Relaxed structures: Im-3m Fe(110) on Fm-3m Cu(110)

3 cells of Fe(110) on 2 of Cu(110), with [1-1-1] along [1-10]; the film is strained by +2.1% and +2.1% in the plane and −2.3% along its normal. The learned potential PET-MAD placed the film on the substrate, for up to three pairs of terminations. DFT then relaxed up to 6 Å on each side of the interface, with the rest of the substrate held and the rest of the film rigid, and the same atoms of each slab alone.

The interface (Cu20Fe18), relaxed in r2SCAN+rVV10:
38
Lattice="2.5239 0 0 0 7.1388 0 0 0 38.4" pbc="T T F"
Cu 1.266 1.783 7.675
Cu 1.266 5.352 7.675
Cu 0.004 3.568 8.81
Cu 0.004 7.137 8.81
Cu 1.267 1.785 10.107
Cu 1.267 5.354 10.107
Cu 0.001 0 11.342
Cu 0.001 3.569 11.342
Cu 1.262 1.785 12.581
Cu 1.262 5.354 12.581
Cu 2.519 0.009 13.88
Cu 2.519 3.558 13.882
Cu 1.302 1.779 15.098
Cu 1.21 5.354 15.056
Cu 0.06 0.241 16.536
Cu 0.083 3.321 16.529
Cu 1.4 5.348 17.345
Cu 1.378 1.782 18.419
Cu 2.497 3.993 18.918
Cu 0.307 6.701 18.919
Fe 1.389 5.336 20.801
Fe 2.065 0.643 20.856
Fe 0.692 2.89 20.858
Fe 2.236 4.144 22.793
Fe 0.524 6.523 22.792
Fe 1.378 1.764 22.857
Fe 2.22 0.565 24.804
Fe 0.537 2.962 24.805
Fe 1.379 5.333 24.783
Fe 1.379 1.763 26.775
Fe 2.22 4.143 26.775
Fe 0.538 6.522 26.775
Fe 2.22 0.574 28.748
Fe 0.538 2.953 28.748
Fe 1.379 5.333 28.748
Fe 1.379 1.763 30.72
Fe 2.22 4.143 30.72
Fe 0.538 6.522 30.72

The strained slab of Im-3m Fe(110) alone (Fe18), relaxed in r2SCAN+rVV10:
18
Lattice="2.5239 0 0 0 7.1388 0 0 0 23.04" pbc="T T F"
Fe 2.217 0.574 6.602
Fe 0.535 2.953 6.602
Fe 1.376 5.333 6.602
Fe 1.376 1.763 8.548
Fe 2.217 4.143 8.548
Fe 0.535 6.523 8.548
Fe 2.217 0.574 10.533
Fe 0.534 2.953 10.533
Fe 1.376 5.333 10.533
Fe 1.376 1.763 12.506
Fe 2.217 4.143 12.506
Fe 0.534 6.523 12.506
Fe 2.217 0.574 14.479
Fe 0.534 2.953 14.479
Fe 1.376 5.333 14.479
Fe 1.376 1.763 16.451
Fe 2.217 4.143 16.451
Fe 0.534 6.523 16.451
